Relaxed point defects in ZnCs2S2 (Ibam)

Each is one defect in a periodic cell, named by the atoms that it adds and removes. Nearby atoms may have rearranged, and its site needn't be the most stable one. Unless it was free, the lattice is the bulk crystal's, which may come from another functional.

One interstitial H atom (Cs20HS20Zn10, charge +1), loosely relaxed in r2SCAN+rVV10:
51
Lattice="-3.5846 6.8962 9.518 3.5846 6.8962 -9.518 -10.7539 6.8962 -3.1727" pbc="T T T"
Zn -7.231 13.679 -11.03
S -5.894 12.525 -9.55
Zn -7.158 13.805 -7.95
S -4.822 8.192 -6.351
S 2.391 8.198 -6.407
Cs -8.32 9.005 -6.413
Cs -4.768 11.747 -6.374
S -8.402 12.531 -6.38
S -5.935 15.087 -6.377
Cs -1.215 8.963 -6.341
Zn -3.608 6.906 -4.756
Zn -7.148 13.801 -4.791
H -8.362 7.467 -3.326
Cs -1.227 4.848 -3.168
S -4.913 5.687 -3.167
S -9.474 8.223 -3.198
S -2.35 8.165 -3.166
Cs 1.194 8.962 -3.217
Cs -5.817 9.095 -3.164
Cs -2.41 11.701 -3.201
Cs -9.573 11.804 -3.195
S -5.898 12.559 -3.195
S -8.435 15.022 -3.202
Cs -4.798 15.903 -3.2
Cs -8.395 18.417 -3.178
Zn -3.605 6.891 -1.579
Zn -7.157 13.792 -1.597
Cs -2.475 2.04 -0.003
Cs -5.962 4.841 0.013
S -2.373 5.59 0.001
S -4.81 8.185 0.018
Cs -1.218 8.945 -0.005
Cs -8.31 8.986 0.046
Cs -11.943 11.741 0.009
Cs -4.785 11.741 0.004
S -8.395 12.508 -0.019
S -1.198 12.527 -0.003
S -5.943 15.076 -0.012
Cs -9.546 15.84 -0.021
Zn -3.579 6.893 1.596
Zn -7.178 13.791 1.584
S -4.796 5.623 3.208
S -2.333 8.181 3.172
Cs -5.957 8.957 3.19
Cs -9.55 11.743 3.163
Cs -2.442 11.712 3.192
S -13.049 12.544 3.193
S -5.956 12.514 3.18
Zn -3.56 6.918 4.758
S -4.796 8.194 6.379
Zn -3.669 6.788 7.835

One interstitial H atom (Cs20HS20Zn10, charge -1), relaxed in r2SCAN+rVV10:
51
Lattice="-3.5846 6.8962 9.518 3.5846 6.8962 -9.518 -10.7539 6.8962 -3.1727" pbc="T T T"
Zn -7.18 13.789 -11.098
S -5.955 12.487 -9.531
Zn -7.167 13.791 -7.936
Cs -8.332 8.803 -6.397
Cs -4.811 11.732 -6.388
S -5.961 15.101 -6.362
S 2.375 8.2 -6.335
S -4.602 8.263 -6.324
Cs -1.126 9.014 -6.327
S -8.386 12.492 -6.339
Cs -9.525 15.846 -6.339
Zn -7.16 13.794 -4.773
Zn -3.49 6.916 -4.75
S -4.806 5.644 -3.201
S -9.529 8.141 -3.193
Cs -5.969 8.966 -3.235
Cs -2.431 11.695 -3.182
S -5.883 12.525 -3.216
S -8.398 15.043 -3.165
Cs -4.803 15.907 -3.213
Cs -8.412 18.591 -3.207
Cs -1.161 4.809 -3.133
S -2.276 8.16 -3.118
Cs -9.512 11.698 -3.146
Zn -3.589 6.889 -1.59
Zn -7.093 13.789 -1.598
S -4.896 8.157 -0.059
Cs -2.371 2.111 0.038
Cs -6.013 4.805 -0.049
S -2.369 5.636 0.019
Cs -8.398 8.95 -0.017
Cs -4.742 11.695 0.005
Cs -11.918 11.885 0.035
S -8.186 12.435 -0.012
S -1.291 12.525 0.04
S -5.834 15.071 -0.033
Cs -9.594 15.702 0.037
Cs -1.205 8.964 0.057
Zn -3.679 6.902 1.569
H -10.756 13.794 1.588
Zn -7.064 13.806 1.586
S -4.932 5.636 3.147
S -2.572 8.258 3.141
Cs -6.042 9.011 3.143
Cs -9.597 11.89 3.13
Cs -2.362 11.728 3.213
S -5.826 12.536 3.195
Zn -3.688 6.904 4.753
S -2.565 5.537 6.354
S -4.919 8.178 6.366
Zn -3.666 6.891 7.934

One interstitial H atom (Cs20HS20Zn10, atomic moments summing to 0.5 μB), relaxed in r2SCAN+rVV10:
51
Lattice="-3.5846 6.8962 9.518 3.5846 6.8962 -9.518 -10.7539 6.8962 -3.1727" pbc="T T T"
Zn -7.241 13.772 -11.079
S -5.955 12.532 -9.525
Zn -7.188 13.818 -7.931
Cs -4.797 11.749 -6.358
S -5.957 15.109 -6.359
S -4.757 8.195 -6.33
S 2.31 8.177 -6.345
Cs -8.338 8.934 -6.334
Cs -1.201 8.97 -6.337
S -8.396 12.513 -6.348
Zn -7.171 13.804 -4.768
Zn -3.545 6.882 -4.744
H -8.021 7.464 -3.915
Cs -1.181 4.809 -3.155
S -4.768 5.603 -3.151
S -9.613 8.215 -3.185
S -2.301 8.152 -3.153
Cs 1.192 8.96 -3.168
Cs -2.414 11.7 -3.193
Cs -9.547 11.75 -3.165
S -5.924 12.542 -3.183
S -8.407 15.071 -3.169
Cs -4.808 15.872 -3.195
Cs -8.404 18.609 -3.162
Cs -5.83 9.028 -3.147
Zn -3.548 6.872 -1.568
Zn -7.168 13.792 -1.584
Cs -2.449 2.073 -0.003
Cs -5.975 4.851 -0.015
S -2.322 5.608 0.031
S -4.794 8.173 0.006
Cs -8.361 8.967 -0.014
Cs -1.195 8.964 0.023
Cs -11.954 11.717 0.031
Cs -4.793 11.729 -0.007
S -8.41 12.516 0.014
S -1.278 12.528 0.008
S -5.942 15.077 -0.007
Cs -9.541 15.856 0.017
Zn -3.573 6.896 1.597
Zn -7.158 13.784 1.592
S -4.842 5.624 3.163
S -2.341 8.161 3.192
Cs -5.989 8.963 3.157
Cs -2.406 11.699 3.197
Cs -9.613 11.825 3.227
S -5.912 12.508 3.171
Zn -3.616 6.899 4.756
S -4.871 8.168 6.339
S -2.421 5.6 6.351
Zn -3.664 6.877 7.904
